Relaxed structures: Pnma Ni2Ge(101) on P42/mnm MnF2(110)

2 cells of Ni2Ge(101) on 3 of MnF2(110), with [010] along [1-11]; the film is strained by +3.7% and −2.0% in the plane and −1.3% along its normal. The learned potential PET-MAD placed the film on the substrate, for up to three pairs of terminations. DFT then relaxed up to 6 Å on each side of the interface, with the rest of the substrate held and the rest of the film rigid, and the same atoms of each slab alone.

The interface (72 F, 24 Ge, 36 Mn and 48 Ni atoms), relaxed in r2SCAN+rVV10:
180
Lattice="3.2897 6.8383 0 -6.5793 6.8383 0 0 0 46.08" pbc="T T F"
F 0 0 6.777
F -3.29 6.838 6.777
F 0 6.838 6.777
F -1.645 2.078 8.118
Mn -3.29 3.419 8.118
Mn 0 3.419 8.118
F -1.645 4.76 8.118
F 1.645 4.76 8.118
Mn -4.935 6.838 8.118
Mn -1.645 6.838 8.118
Mn 1.645 6.838 8.118
F -4.934 8.917 8.118
F -1.645 8.917 8.118
Mn -3.29 10.258 8.118
F -1.645 11.598 8.118
F 0 0 9.459
F -3.29 6.838 9.459
F 0 6.838 9.459
F -3.29 3.419 10.196
F 0 3.419 10.196
F -3.29 10.258 10.196
Mn 0 0 11.537
Mn -1.645 3.419 11.537
Mn 1.645 3.419 11.537
F -4.935 5.497 11.537
F -1.645 5.497 11.537
F 1.645 5.497 11.537
Mn -3.29 6.838 11.537
Mn 0 6.838 11.537
F -4.934 8.179 11.537
F -1.645 8.179 11.537
F 1.645 8.179 11.537
Mn -1.645 10.257 11.537
F -3.29 3.419 12.878
F 0 3.419 12.878
F -3.29 10.258 12.878
F 0 0 13.615
F -3.29 6.838 13.615
F 0 6.838 13.615
F -1.645 2.078 14.956
Mn -3.29 3.419 14.956
Mn 0 3.419 14.956
F -1.645 4.76 14.956
F 1.645 4.76 14.956
Mn -4.935 6.838 14.956
Mn -1.645 6.838 14.956
Mn 1.645 6.838 14.956
F -4.934 8.917 14.956
F -1.645 8.917 14.956
Mn -3.29 10.258 14.956
F -1.645 11.598 14.956
F 0 0 16.297
F -3.29 6.838 16.297
F 0 6.838 16.297
F -3.29 3.419 17.035
F 0 3.419 17.035
F -3.29 10.258 17.035
Mn 0 0 18.375
Mn -1.645 3.419 18.375
Mn 1.645 3.419 18.375
F -4.935 5.497 18.375
F -1.645 5.497 18.375
F 1.645 5.497 18.375
Mn -3.29 6.838 18.375
Mn 0 6.838 18.375
F -4.934 8.179 18.375
F -1.645 8.179 18.375
F 1.645 8.179 18.375
Mn -1.645 10.257 18.375
F -3.29 3.419 19.716
F 0 3.419 19.716
F -3.29 10.258 19.716
F 0 0 20.454
F -3.29 6.838 20.454
F 0 6.838 20.454
Mn -3.291 10.269 21.742
F -1.655 2.078 21.761
Mn -3.287 3.423 21.776
Mn -0.014 3.423 21.776
F -1.656 4.775 21.783
F 1.635 4.768 21.804
Mn -1.657 6.844 21.812
Mn 1.66 6.845 21.837
F -4.938 8.926 21.793
F -1.644 8.918 21.796
F -1.637 11.612 21.811
Mn -4.953 6.852 21.855
F -0.008 0.07 23.215
F -0.012 6.82 23.164
F -3.299 6.873 23.195
F -3.258 3.393 23.847
F -0.071 3.39 23.833
F -3.282 10.286 23.782
F -1.723 5.514 25.125
F 1.7 5.539 25.111
Mn -4.911 10.274 25.064
Mn -1.659 10.266 25.082
F -4.988 5.561 25.192
Mn -0.014 6.779 25.23
F -1.627 8.132 25.178
F -4.947 8.176 25.176
F 1.573 8.185 25.197
Mn -1.687 3.435 25.253
Mn -3.316 6.861 25.302
Mn -0.024 0.065 25.403
F 0.1 3.662 26.352
F -3.244 9.983 26.371
F -3.496 3.687 26.48
Ge -0.141 6.336 27.884
Ge -1.719 2.817 28.32
Ni 0.748 4.002 28.304
Ni 2.373 7.457 28.308
Ni -3.403 9.714 28.361
Ni -5.015 6.285 28.464
Ge -5.387 8.505 28.462
Ni -0.561 10.654 28.523
Ni -2.289 7.186 28.554
Ge -3.749 12.013 28.578
Ni -1.396 4.881 29.207
Ni 0.077 8.179 29.2
Ge -3.404 5.687 30.028
Ni 1.042 5.926 29.97
Ge -1.836 9.098 29.985
Ni -0.344 2.478 30.158
Ni -3.936 7.974 30.277
Ni -2.19 11.375 30.318
Ni -6.424 6.918 30.549
Ni -4.697 10.427 30.475
Ni -2.863 3.408 30.863
Ni -1.311 6.845 30.926
Ge -0.353 4.522 31.237
Ge 1.287 7.917 31.153
Ge -5.404 8.584 31.964
Ge -3.765 11.99 31.964
Ni -4.532 6.218 32.146
Ni -2.897 9.611 32.126
Ni -1.049 2.701 32.627
Ni 0.637 6.144 32.61
Ni -2.104 5.116 32.668
Ni -0.424 8.548 32.65
Ge -0.905 10.808 32.823
Ge -2.535 7.398 32.873
Ni -0.299 0.311 33.145
Ni 1.346 3.73 33.145
Ni -4.406 8.205 34.062
Ni -2.761 11.624 34.062
Ge -0.515 4.542 34.356
Ge 1.13 7.962 34.356
Ni -2.602 3.395 34.538
Ni -0.957 6.814 34.538
Ni -3.658 5.808 34.566
Ni -2.013 9.227 34.566
Ni -0.132 2.295 34.996
Ni 1.513 5.714 34.996
Ge -5.844 6.77 35.243
Ge -4.199 10.189 35.243
Ge -2.7 7.45 36.017
Ge -1.055 10.869 36.017
Ni -1.869 5.135 36.281
Ni -0.224 8.554 36.281
Ni -4.886 8.409 36.646
Ni -3.242 11.828 36.646
Ni 0.792 3.992 36.827
Ni 2.437 7.412 36.827
Ge -1.345 2.857 37.089
Ge 0.299 6.276 37.089
Ni -4.194 6.029 37.193
Ni -2.549 9.448 37.193
Ni -3.273 3.702 38.067
Ni -1.628 7.121 38.067
Ni -0.874 4.711 38.542
Ni 0.771 8.13 38.542
Ni 0.288 2.218 38.586
Ni 1.932 5.637 38.586
Ge -5.959 6.811 38.717
Ge -4.314 10.23 38.717
Ni -3.83 7.916 38.854
Ni -2.185 11.335 38.854
Ge -2.993 5.655 39.266
Ge -1.348 9.074 39.266

The strained slab of Pnma Ni2Ge(101) alone (24 Ge and 48 Ni atoms), relaxed in r2SCAN+rVV10:
72
Lattice="3.2897 6.8383 0 -6.5793 6.8383 0 0 0 25.6" pbc="T T F"
Ge -1.737 2.946 7.161
Ge -0.092 6.365 7.161
Ni 0.742 4.089 7.516
Ni 2.386 7.508 7.516
Ge -5.375 8.616 7.595
Ge -3.73 12.035 7.595
Ni -5.048 6.37 7.764
Ni -2.189 7.28 7.838
Ni -3.403 9.789 7.764
Ni -0.544 10.699 7.838
Ni -1.435 4.887 8.354
Ni 0.21 8.306 8.354
Ni -0.52 2.539 9.212
Ni 1.125 5.958 9.212
Ge -3.395 5.731 9.251
Ge -1.75 9.15 9.251
Ni -3.929 8.019 9.491
Ni -2.284 11.438 9.491
Ni -6.455 7.007 9.735
Ni -4.81 10.426 9.735
Ni -2.878 3.464 10.133
Ni -1.233 6.883 10.133
Ge -0.394 4.547 10.39
Ge 1.25 7.966 10.39
Ge -5.45 8.62 11.15
Ge -3.805 12.04 11.15
Ni -4.559 6.253 11.334
Ni -2.914 9.672 11.334
Ni -1.049 2.748 11.82
Ni 0.595 6.167 11.82
Ni -2.109 5.175 11.865
Ni -0.464 8.594 11.865
Ge -2.568 7.444 12.045
Ge -0.924 10.863 12.045
Ni -0.326 0.349 12.34
Ni 1.319 3.768 12.34
Ni -4.433 8.244 13.258
Ni -2.789 11.663 13.258
Ge -0.542 4.581 13.552
Ge 1.103 8 13.552
Ni -2.629 3.434 13.733
Ni -0.985 6.853 13.733
Ni -3.686 5.846 13.762
Ni -2.041 9.265 13.762
Ni -0.159 2.333 14.192
Ni 1.486 5.752 14.192
Ge -5.871 6.808 14.439
Ge -4.226 10.228 14.439
Ge -2.727 7.488 15.213
Ge -1.082 10.907 15.213
Ni -1.897 5.173 15.476
Ni -0.252 8.592 15.476
Ni -4.914 8.447 15.842
Ni -3.269 11.866 15.842
Ni 0.764 4.031 16.023
Ni 2.409 7.45 16.023
Ge -1.373 2.896 16.285
Ge 0.272 6.315 16.285
Ni -4.221 6.068 16.389
Ni -2.576 9.487 16.389
Ni -3.301 3.74 17.263
Ni -1.656 7.159 17.263
Ni -0.901 4.75 17.738
Ni 0.744 8.169 17.738
Ni 0.26 2.257 17.782
Ni 1.905 5.676 17.782
Ge -5.986 6.849 17.913
Ge -4.341 10.268 17.913
Ni -3.857 7.955 18.049
Ni -2.213 11.374 18.049
Ge -3.02 5.694 18.462
Ge -1.376 9.113 18.462

The interface (72 F, 24 Ge, 36 Mn and 48 Ni atoms), relaxed in r2SCAN+rVV10:
180
Lattice="3.2897 6.8383 0 -6.5793 6.8383 0 0 0 46.08" pbc="T T F"
F 0 0 6.911
F -3.29 6.838 6.911
F 0 6.838 6.911
F -1.645 2.078 8.252
Mn -3.29 3.419 8.252
Mn 0 3.419 8.252
F -1.645 4.76 8.252
F 1.645 4.76 8.252
Mn -4.935 6.838 8.252
Mn -1.645 6.838 8.252
Mn 1.645 6.838 8.252
F -4.934 8.917 8.252
F -1.645 8.917 8.252
Mn -3.29 10.258 8.252
F -1.645 11.598 8.252
F 0 0 9.593
F -3.29 6.838 9.593
F 0 6.838 9.593
F -3.29 3.419 10.331
F 0 3.419 10.331
F -3.29 10.258 10.331
Mn 0 0 11.671
Mn -1.645 3.419 11.671
Mn 1.645 3.419 11.671
F -4.935 5.497 11.671
F -1.645 5.497 11.671
F 1.645 5.497 11.671
Mn -3.29 6.838 11.671
Mn 0 6.838 11.671
F -4.934 8.179 11.671
F -1.645 8.179 11.671
F 1.645 8.179 11.671
Mn -1.645 10.257 11.671
F -3.29 3.419 13.012
F 0 3.419 13.012
F -3.29 10.258 13.012
F 0 0 13.75
F -3.29 6.838 13.75
F 0 6.838 13.75
F -1.645 2.078 15.09
Mn -3.29 3.419 15.09
Mn 0 3.419 15.09
F -1.645 4.76 15.09
F 1.645 4.76 15.09
Mn -4.935 6.838 15.09
Mn -1.645 6.838 15.09
Mn 1.645 6.838 15.09
F -4.934 8.917 15.09
F -1.645 8.917 15.09
Mn -3.29 10.258 15.09
F -1.645 11.598 15.09
F 0 0 16.431
F -3.29 6.838 16.431
F 0 6.838 16.431
F -3.29 3.419 17.169
F 0 3.419 17.169
F -3.29 10.258 17.169
Mn 0 0 18.51
Mn -1.645 3.419 18.51
Mn 1.645 3.419 18.51
F -4.935 5.497 18.51
F -1.645 5.497 18.51
F 1.645 5.497 18.51
Mn -3.29 6.838 18.51
Mn 0 6.838 18.51
F -4.934 8.179 18.51
F -1.645 8.179 18.51
F 1.645 8.179 18.51
Mn -1.645 10.257 18.51
F -3.29 3.419 19.85
F 0 3.419 19.85
F -3.29 10.258 19.85
F 0 0 20.588
F -3.29 6.838 20.588
F 0 6.838 20.588
F -1.639 2.059 21.933
Mn -3.278 3.417 21.88
Mn 0.011 3.405 21.881
F -1.62 4.761 21.924
F 1.64 4.76 21.902
Mn -4.927 6.83 21.931
F -4.92 8.905 21.931
Mn -3.281 10.261 21.89
F -1.633 11.595 21.891
Mn -1.604 6.832 22.025
Mn 1.632 6.827 22.011
F -1.635 8.903 21.958
F -3.287 6.829 23.328
F -3.263 13.627 23.328
F 0.037 6.8 23.408
F 0.023 3.371 23.935
F -3.262 3.45 23.911
F -3.293 10.332 23.935
Mn -1.603 3.401 25.22
Mn 1.618 3.388 25.25
Mn -1.616 10.209 25.206
F -4.959 8.106 25.31
F -1.591 8.107 25.288
F -4.867 5.472 25.363
F -1.655 5.513 25.377
F 1.686 5.475 25.379
Mn -3.257 6.859 25.425
F 1.732 8.117 25.369
Mn -3.266 13.603 25.426
Mn 0.044 6.812 25.675
F -3.288 9.845 26.401
F 0.05 10.078 26.435
F -0.014 3.562 26.581
Ni -0.981 6.41 28.249
Ni -2.794 2.934 28.309
Ge -5.574 6.215 28.313
Ni -0.296 3.976 28.536
Ni 1.343 7.316 28.526
Ge -3.811 9.62 28.45
Ni 2.388 5.002 28.773
Ni -5.788 8.439 28.775
Ni -3.51 7.355 28.946
Ge -1.249 8.496 29.011
Ge -2.716 5.08 29.055
Ni -1.877 10.853 29.081
Ge -1.209 2.264 29.89
Ge 0.472 5.737 29.959
Ni 1.33 3.41 30.421
Ni 2.996 6.827 30.399
Ni -4.342 5.709 30.735
Ni -1.714 6.688 30.698
Ni -0.051 10.067 30.674
Ni -2.733 9.108 30.787
Ge -4.808 7.964 30.994
Ge -3.162 11.402 31.018
Ni -0.937 4.26 31.166
Ni 0.732 7.688 31.256
Ni -0.167 1.955 32.065
Ni 1.498 5.366 32.1
Ge -2.78 5.088 32.373
Ge -1.134 8.509 32.392
Ni -1.559 10.791 32.647
Ni -5.945 6.387 32.71
Ni -3.218 7.366 32.658
Ni -4.315 9.801 32.712
Ni -2.409 2.841 33.044
Ni -0.773 6.243 33.043
Ge 0.114 3.907 33.328
Ge 1.759 7.326 33.328
Ge -4.965 8.004 34.116
Ge -3.32 11.423 34.116
Ni -4.115 5.704 34.406
Ni -2.47 9.123 34.406
Ni -0.6 2.138 34.755
Ni -1.618 4.556 34.807
Ni 1.045 5.557 34.755
Ni 0.027 7.975 34.807
Ge -2.033 6.842 35.072
Ge -0.388 10.261 35.072
Ni -4.765 9.995 35.307
Ni -3.121 13.414 35.307
Ni -3.903 7.678 36.161
Ni -2.258 11.097 36.161
Ge -0.057 3.971 36.52
Ge 1.588 7.39 36.52
Ni -2.138 2.829 36.743
Ni -3.077 5.27 36.742
Ni -0.493 6.248 36.743
Ni -1.432 8.689 36.742
Ni 0.396 1.687 36.993
Ni 2.041 5.106 36.993
Ge -5.305 6.23 37.416
Ge -3.66 9.649 37.416
Ni -1.341 4.537 38.519
Ge -1.968 6.855 38.544
Ni 0.304 7.956 38.519
Ge -0.323 10.274 38.544
Ni 1.035 3.473 38.698
Ni 2.68 6.892 38.698
Ni -4.495 7.965 38.771
Ni -2.85 11.384 38.771
Ge -0.892 2.272 39.112
Ni -3.809 5.611 39.088
Ge 0.753 5.691 39.112
Ni -2.164 9.03 39.088

The strained slab of Pnma Ni2Ge(101) alone (24 Ge and 48 Ni atoms), relaxed in r2SCAN+rVV10:
72
Lattice="3.2897 6.8383 0 -6.5793 6.8383 0 0 0 24" pbc="T T F"
Ni -2.515 2.911 6.591
Ge -5.4 6.238 6.631
Ni -0.87 6.33 6.591
Ge -3.755 9.657 6.631
Ni -0.172 3.971 6.955
Ni 1.473 7.39 6.955
Ni -5.692 8.46 7.037
Ni -4.047 11.879 7.037
Ge -2.688 5.077 7.146
Ge -1.043 8.496 7.146
Ni -3.356 7.402 7.215
Ni -1.711 10.821 7.215
Ge -1.033 2.299 8.277
Ge 0.612 5.718 8.277
Ni 1.533 3.402 8.697
Ni 3.178 6.821 8.697
Ni -1.58 6.663 8.948
Ni 0.064 10.082 8.948
Ni -4.186 5.687 8.951
Ni -2.541 9.106 8.951
Ge -4.613 7.96 9.245
Ge -2.968 11.379 9.245
Ni -0.75 4.256 9.557
Ni 0.895 7.676 9.557
Ni 0.06 1.934 10.386
Ni 1.705 5.353 10.386
Ge -2.631 5.096 10.625
Ge -0.987 8.515 10.625
Ni -3.042 7.372 10.916
Ni -1.397 10.791 10.916
Ni -5.735 6.369 10.977
Ni -4.09 9.788 10.977
Ni -2.24 2.839 11.314
Ni -0.596 6.259 11.314
Ge 0.308 3.903 11.606
Ge 1.952 7.322 11.606
Ge -4.771 8 12.395
Ge -3.126 11.419 12.395
Ni -3.921 5.7 12.685
Ni -2.276 9.119 12.685
Ni -0.407 2.134 13.034
Ni 1.238 5.553 13.034
Ni -1.424 4.552 13.085
Ni 0.221 7.971 13.085
Ge -1.839 6.839 13.35
Ge -0.195 10.258 13.35
Ni -6.217 6.572 13.585
Ni -4.572 9.991 13.585
Ni -3.709 7.675 14.44
Ni -2.064 11.094 14.44
Ge 0.136 3.967 14.799
Ge 1.781 7.386 14.799
Ni -1.944 2.825 15.022
Ni -2.883 5.266 15.02
Ni -0.299 6.245 15.022
Ni -1.238 8.685 15.02
Ni 0.59 1.683 15.271
Ni 2.235 5.102 15.271
Ge -5.112 6.227 15.695
Ge -3.467 9.646 15.695
Ni -1.147 4.533 16.797
Ge -1.774 6.851 16.822
Ni 0.498 7.952 16.797
Ge -0.13 10.27 16.822
Ni 1.228 3.469 16.977
Ni 2.873 6.888 16.977
Ni -4.302 7.962 17.049
Ni -2.657 11.381 17.049
Ge -0.698 2.268 17.391
Ni -3.615 5.607 17.367
Ge 0.947 5.687 17.391
Ni -1.97 9.026 17.367
